Relaxed structures from a DFT study of Mo on Cu's site at the coherent twin boundary on (111) in Cu (Fm-3m)

They can include metastable forms and reference structures, such as a clean host or a free molecule. Learned potentials proposed many of the starting structures, and made any amorphous part.

A guest at one site (Cu191Mo), relaxed in r2SCAN:
192
Lattice="7.5852 -4.3793 0 0 8.7586 0 0 0 33.0426" pbc="T T T"
Cu 5.064 -2.924 2.063
Cu 1.286 -0.742 2.1
Cu 3.803 -0.737 2.07
Cu 6.322 -0.717 2.07
Cu 0 1.484 2.1
Cu 2.521 1.456 2.063
Cu 5.045 1.454 2.07
Cu 3.782 3.642 2.07
Cu 6.3 3.637 2.1
Cu 1.263 3.662 2.07
Cu 0 5.847 2.063
Cu 2.54 5.833 2.07
Cu 6.321 -3.649 4.145
Cu 2.542 -1.467 4.148
Cu 5.061 -1.462 4.133
Cu 1.264 0.73 4.145
Cu 3.788 0.727 4.133
Cu 6.321 0.735 4.133
Cu 0 2.935 4.148
Cu 2.524 2.917 4.133
Cu 5.044 2.912 4.148
Cu 1.265 5.114 4.133
Cu 3.797 5.106 4.133
Cu 0 7.299 4.145
Cu 3.799 -2.193 6.206
Cu 6.322 -2.189 6.197
Cu 0 0 6.206
Cu 2.529 -0.001 6.197
Cu 5.057 0 6.197
Cu 1.264 2.191 6.197
Cu 3.786 2.186 6.206
Cu 6.32 2.19 6.197
Cu 0 4.386 6.206
Cu 2.528 4.379 6.197
Cu 5.056 4.378 6.197
Cu 1.265 6.569 6.197
Cu 5.06 -2.921 8.268
Cu 1.265 -0.731 8.266
Cu 3.792 -0.729 8.265
Cu 6.321 -0.731 8.265
Cu 0 1.461 8.266
Cu 2.525 1.458 8.268
Cu 5.058 1.46 8.265
Cu 1.264 3.648 8.265
Cu 6.32 3.649 8.266
Cu 3.794 3.65 8.265
Cu 0 5.842 8.268
Cu 2.527 5.84 8.265
Cu 3.793 -2.19 10.332
Cu 6.322 -2.19 10.334
Cu 0 0 10.329
Cu 2.528 -0.001 10.334
Cu 5.057 0 10.329
Cu 1.263 2.19 10.334
Cu 3.792 2.19 10.332
Cu 6.32 2.191 10.334
Cu 0 4.379 10.332
Cu 2.528 4.379 10.329
Cu 5.058 4.378 10.334
Cu 1.265 6.57 10.334
Cu 6.322 -3.65 12.392
Cu 2.529 -1.46 12.395
Cu 5.057 -1.459 12.392
Cu 1.263 0.729 12.392
Cu 3.793 0.729 12.392
Cu 6.32 0.73 12.392
Cu 0 2.92 12.395
Cu 2.528 2.92 12.392
Cu 5.056 2.919 12.395
Cu 1.265 5.109 12.392
Cu 3.792 5.108 12.392
Cu 0 7.3 12.392
Cu 5.058 -2.92 14.453
Cu 1.265 -0.73 14.455
Cu 3.794 -0.729 14.455
Cu 6.32 -0.729 14.455
Cu 0 1.46 14.455
Cu 2.528 1.459 14.453
Cu 5.057 1.459 14.455
Cu 3.792 3.65 14.455
Cu 6.32 3.649 14.455
Cu 1.265 3.65 14.455
Cu 0 5.84 14.453
Cu 2.529 5.838 14.455
Cu 3.793 -2.19 16.516
Cu 6.321 -2.189 16.516
Cu 0 0 16.516
Cu 2.529 0 16.516
Cu 5.057 0 16.516
Cu 1.264 2.19 16.516
Cu 3.793 2.19 16.516
Cu 6.321 2.189 16.516
Cu 0 4.379 16.516
Cu 2.528 4.379 16.516
Cu 5.056 4.379 16.516
Cu 1.264 6.569 16.516
Cu 6.32 -3.649 18.577
Cu 2.528 -1.459 18.578
Cu 5.057 -1.459 18.577
Cu 1.265 0.73 18.577
Cu 3.794 0.729 18.577
Cu 6.32 0.729 18.577
Cu 0 2.919 18.578
Cu 2.529 2.921 18.577
Cu 5.058 2.92 18.578
Cu 1.265 5.108 18.577
Cu 3.792 5.109 18.577
Cu 0 7.298 18.577
Cu 5.056 -2.919 20.636
Cu 1.263 -0.729 20.639
Cu 3.793 -0.729 20.639
Cu 6.32 -0.73 20.639
Cu 0 1.459 20.639
Cu 2.529 1.46 20.636
Cu 5.057 1.459 20.639
Cu 1.265 3.649 20.639
Cu 6.322 3.65 20.639
Cu 3.792 3.65 20.639
Cu 0 5.838 20.636
Cu 2.528 5.838 20.639
Cu 3.792 -2.19 22.7
Cu 6.32 -2.191 22.697
Cu 0 0 22.702
Cu 2.528 0.001 22.697
Cu 5.057 0 22.702
Cu 1.265 2.188 22.697
Cu 3.793 2.19 22.7
Cu 6.322 2.19 22.697
Cu 0 4.379 22.7
Cu 2.528 4.379 22.702
Cu 5.058 4.381 22.697
Cu 1.263 6.569 22.697
Cu 6.32 -3.649 24.765
Cu 2.525 -1.458 24.763
Cu 5.058 -1.46 24.766
Cu 1.265 0.731 24.765
Cu 3.792 0.729 24.766
Cu 6.321 0.731 24.766
Cu 0 2.916 24.763
Cu 2.527 2.919 24.766
Cu 5.06 2.921 24.763
Cu 1.264 5.11 24.766
Cu 3.794 5.108 24.766
Cu 0 7.298 24.765
Cu 3.786 -2.186 26.826
Cu 6.32 -2.19 26.834
Cu 0 0 26.826
Cu 2.529 0.001 26.834
Cu 5.057 0 26.835
Cu 1.265 2.19 26.834
Cu 3.799 2.193 26.826
Cu 6.322 2.189 26.834
Cu 0 4.372 26.826
Cu 2.528 4.379 26.835
Cu 5.056 4.38 26.834
Cu 1.264 6.568 26.834
Cu 5.044 -2.912 28.883
Cu 1.264 -0.73 28.887
Cu 3.788 -0.727 28.899
Cu 6.321 -0.735 28.899
Cu 0 1.46 28.887
Cu 2.542 1.467 28.883
Cu 5.061 1.462 28.899
Cu 1.265 3.644 28.899
Cu 6.321 3.649 28.887
Cu 3.797 3.652 28.899
Cu 0 5.824 28.883
Cu 2.524 5.841 28.899
Cu 6.3 -3.637 30.932
Cu 1.286 0.742 30.932
Cu 0 7.274 30.932
Cu 2.521 -1.456 30.968
Cu 5.045 -1.454 30.962
Cu 3.803 0.737 30.962
Cu 6.322 0.717 30.962
Cu 0 2.911 30.968
Cu 2.54 2.925 30.962
Cu 5.064 2.924 30.968
Cu 1.263 5.096 30.962
Cu 3.782 5.116 30.962
Cu 3.793 -2.19 33.037
Cu 6.301 -2.155 33.037
Mo 0 0 33.037
Cu 2.568 0 33.037
Cu 5.057 0 33.037
Cu 1.284 2.224 33.037
Cu 3.793 2.19 33.037
Cu 6.301 2.155 33.037
Cu 0 4.379 33.037
Cu 2.528 4.379 33.037
Cu 5.017 4.379 33.037
Cu 1.284 6.535 33.037
